Relaxed structures from a DFT study of the C11b MoSi2(110) / 2.8 N atoms per nm² / C11b MoSi2(110) junction

They can include metastable forms and reference structures, such as a clean host or a free molecule. Learned potentials proposed many of the starting structures, and made any amorphous part.

One of the parted halves (20 Mo, 2 N and 40 Si atoms), relaxed in r2SCAN with the first 24 atoms held:
62
Lattice="9.0348 0 0 4.4961 7.8366 0 0 0 34" pbc="T T F"
Si 1.114 0.645 6.5
Si 5.632 0.645 6.5
Mo 3.383 1.959 6.5
Mo 7.9 1.959 6.5
Si 5.651 3.273 6.5
Si 10.169 3.273 6.5
Si 3.362 4.564 6.5
Si 7.88 4.564 6.5
Mo 5.631 5.877 6.5
Mo 10.148 5.877 6.5
Si 7.899 7.191 6.5
Si 12.417 7.191 6.5
Mo 0 0 8.764
Mo 4.517 0 8.764
Si 2.268 1.314 8.764
Si 6.786 1.314 8.764
Si 4.497 2.604 8.764
Si 9.014 2.604 8.764
Mo 2.248 3.918 8.764
Mo 6.765 3.918 8.764
Si 4.517 5.232 8.764
Si 9.034 5.232 8.764
Si 6.745 6.523 8.764
Si 11.262 6.523 8.764
Si 1.118 0.648 11.025
Si 5.635 0.648 11.025
Mo 3.383 1.964 11.022
Mo 7.9 1.964 11.022
Si 5.649 3.271 11.029
Si 10.166 3.272 11.029
Si 3.362 4.566 11.029
Si 7.879 4.566 11.029
Mo 5.628 5.874 11.022
Mo 10.145 5.874 11.022
Si 7.893 7.189 11.025
Si 12.41 7.19 11.025
Mo 4.515 0.001 13.266
Mo 9.032 0.002 13.265
Si 2.271 1.308 13.3
Si 6.789 1.308 13.3
Si 4.502 2.602 13.304
Si 9.019 2.602 13.304
Mo 6.763 3.919 13.296
Mo 11.28 3.92 13.295
Si 4.507 5.238 13.304
Si 9.024 5.238 13.304
Si 6.736 6.532 13.3
Si 11.254 6.532 13.299
Si 1.131 0.591 15.547
Si 5.649 0.591 15.548
Mo 3.443 1.962 15.456
Mo 7.961 1.961 15.457
Mo 5.564 5.879 15.456
Mo 10.081 5.879 15.456
Si 7.876 7.25 15.547
Si 12.394 7.25 15.547
Si 5.786 3.1 15.563
Si 10.303 3.101 15.561
Si 3.222 4.741 15.562
Si 7.739 4.741 15.562
N 4.503 3.919 16.39
N 9.022 3.921 16.39

One of the parted halves (20 Mo and 40 Si atoms), relaxed in r2SCAN with the first 24 atoms held:
60
Lattice="9.0348 0 0 4.4961 7.8366 0 0 0 34" pbc="T T F"
Si 0.99 0.46 24.706
Si 5.508 0.46 24.706
Mo 3.259 1.774 24.706
Mo 7.776 1.774 24.706
Si 5.527 3.088 24.706
Si 10.045 3.088 24.706
Si 3.238 4.378 24.706
Si 7.756 4.378 24.706
Mo 5.507 5.692 24.706
Mo 10.024 5.692 24.706
Si 7.775 7.006 24.706
Si 12.293 7.006 24.706
Si 2.145 1.129 26.97
Si 6.662 1.129 26.97
Si 4.373 2.419 26.97
Si 8.891 2.419 26.97
Mo 6.642 3.733 26.97
Mo 11.159 3.733 26.97
Si 4.393 5.047 26.97
Si 8.91 5.047 26.97
Si 6.621 6.338 26.97
Si 11.139 6.338 26.97
Mo 8.89 7.651 26.97
Mo 13.407 7.651 26.97
Si 2.158 1.136 17.923
Si 6.675 1.136 17.923
Si 4.36 2.411 17.924
Si 8.877 2.411 17.923
Si 4.405 5.054 17.924
Si 8.922 5.054 17.924
Si 6.608 6.33 17.924
Si 11.125 6.33 17.923
Mo 6.64 3.733 18.012
Mo 11.158 3.733 18.012
Mo 8.889 7.651 18.011
Mo 13.407 7.651 18.012
Si 0.987 0.458 20.159
Si 5.504 0.458 20.16
Mo 3.259 1.774 20.205
Mo 7.776 1.774 20.205
Si 5.53 3.09 20.16
Si 10.048 3.089 20.16
Si 3.235 4.377 20.159
Si 7.752 4.377 20.159
Mo 5.507 5.692 20.205
Mo 10.024 5.692 20.204
Si 7.778 7.007 20.16
Si 12.296 7.008 20.159
Si 2.138 1.125 22.44
Si 6.656 1.125 22.44
Si 4.379 2.423 22.439
Si 8.897 2.423 22.44
Si 4.386 5.043 22.44
Si 8.904 5.043 22.439
Si 6.628 6.341 22.44
Si 11.145 6.341 22.439
Mo 6.642 3.733 22.454
Mo 11.159 3.733 22.454
Mo 8.89 7.651 22.454
Mo 13.407 7.651 22.454

One of the parted halves (20 Mo and 40 Si atoms), relaxed in r2SCAN with the first 24 atoms held:
60
Lattice="9.0348 0 0 4.4961 7.8366 0 0 0 34" pbc="T T F"
Si 1.114 0.645 6.5
Si 5.632 0.645 6.5
Mo 3.383 1.959 6.5
Mo 7.9 1.959 6.5
Si 5.651 3.273 6.5
Si 10.169 3.273 6.5
Si 3.362 4.564 6.5
Si 7.88 4.564 6.5
Mo 5.631 5.877 6.5
Mo 10.148 5.877 6.5
Si 7.899 7.191 6.5
Si 12.417 7.191 6.5
Mo 0 0 8.764
Mo 4.517 0 8.764
Si 2.268 1.314 8.764
Si 6.786 1.314 8.764
Si 4.497 2.604 8.764
Si 9.014 2.604 8.764
Mo 2.248 3.918 8.764
Mo 6.765 3.918 8.764
Si 4.517 5.232 8.764
Si 9.034 5.232 8.764
Si 6.745 6.523 8.764
Si 11.262 6.523 8.764
Si 1.12 0.649 11.03
Si 5.638 0.649 11.031
Mo 3.382 1.959 11.016
Mo 7.9 1.959 11.016
Si 5.644 3.269 11.031
Si 10.162 3.269 11.031
Si 3.368 4.567 11.03
Si 7.886 4.568 11.031
Mo 5.631 5.877 11.016
Mo 10.148 5.878 11.016
Si 7.893 7.188 11.03
Si 12.41 7.188 11.03
Mo 4.516 0 13.265
Mo 9.034 0 13.265
Si 2.271 1.316 13.31
Si 6.788 1.316 13.31
Si 4.493 2.603 13.311
Si 9.01 2.603 13.311
Mo 6.765 3.918 13.266
Mo 11.282 3.919 13.265
Si 4.519 5.234 13.31
Si 9.036 5.234 13.311
Si 6.741 6.521 13.311
Si 11.258 6.521 13.31
Si 1.101 0.638 15.546
Si 5.617 0.638 15.546
Mo 3.381 1.96 15.459
Mo 7.899 1.959 15.459
Si 5.664 3.281 15.547
Si 10.181 3.281 15.546
Si 3.349 4.557 15.546
Si 7.866 4.556 15.548
Mo 5.629 5.878 15.459
Mo 10.147 5.878 15.459
Si 7.912 7.199 15.547
Si 12.428 7.199 15.545

One of the parted halves (20 Mo, 2 N and 40 Si atoms), relaxed in r2SCAN with the first 24 atoms held:
62
Lattice="9.0348 0 0 4.4961 7.8366 0 0 0 34" pbc="T T F"
Si 0.99 0.46 24.706
Si 5.508 0.46 24.706
Mo 3.259 1.774 24.706
Mo 7.776 1.774 24.706
Si 5.527 3.088 24.706
Si 10.045 3.088 24.706
Si 3.238 4.378 24.706
Si 7.756 4.378 24.706
Mo 5.507 5.692 24.706
Mo 10.024 5.692 24.706
Si 7.775 7.006 24.706
Si 12.293 7.006 24.706
Si 2.145 1.129 26.97
Si 6.662 1.129 26.97
Si 4.373 2.419 26.97
Si 8.891 2.419 26.97
Mo 6.642 3.733 26.97
Mo 11.159 3.733 26.97
Si 4.393 5.047 26.97
Si 8.91 5.047 26.97
Si 6.621 6.338 26.97
Si 11.139 6.338 26.97
Mo 8.89 7.651 26.97
Mo 13.407 7.651 26.97
N 10.074 1.826 17.08
N 11.081 7.643 17.081
Si 2.262 0.948 17.944
Si 6.572 1.336 17.888
Si 4.337 2.416 17.867
Si 8.752 2.597 17.887
Si 8.927 5.074 17.869
Si 11.231 6.144 17.942
Mo 11.124 3.692 18.014
Mo 6.615 3.777 18.025
Si 4.387 5.04 17.962
Si 6.625 6.337 17.958
Mo 4.398 7.606 18.015
Mo 8.942 7.661 18.013
Si 0.998 0.449 20.152
Si 5.507 0.467 20.17
Mo 3.255 1.764 20.196
Mo 7.776 1.774 20.159
Si 5.519 3.095 20.167
Si 10.039 3.092 20.171
Si 3.245 4.365 20.178
Si 7.753 4.389 20.168
Mo 5.507 5.691 20.228
Mo 10.034 5.69 20.196
Si 7.783 6.994 20.176
Si 12.299 6.992 20.152
Si 2.139 1.123 22.437
Si 6.662 1.126 22.436
Si 4.378 2.419 22.445
Si 8.891 2.418 22.436
Si 4.387 5.043 22.447
Si 8.907 5.042 22.445
Si 6.627 6.34 22.446
Si 11.146 6.339 22.437
Mo 8.894 7.651 22.45
Mo 13.404 7.656 22.449
Mo 6.646 3.725 22.453
Mo 11.157 3.729 22.45
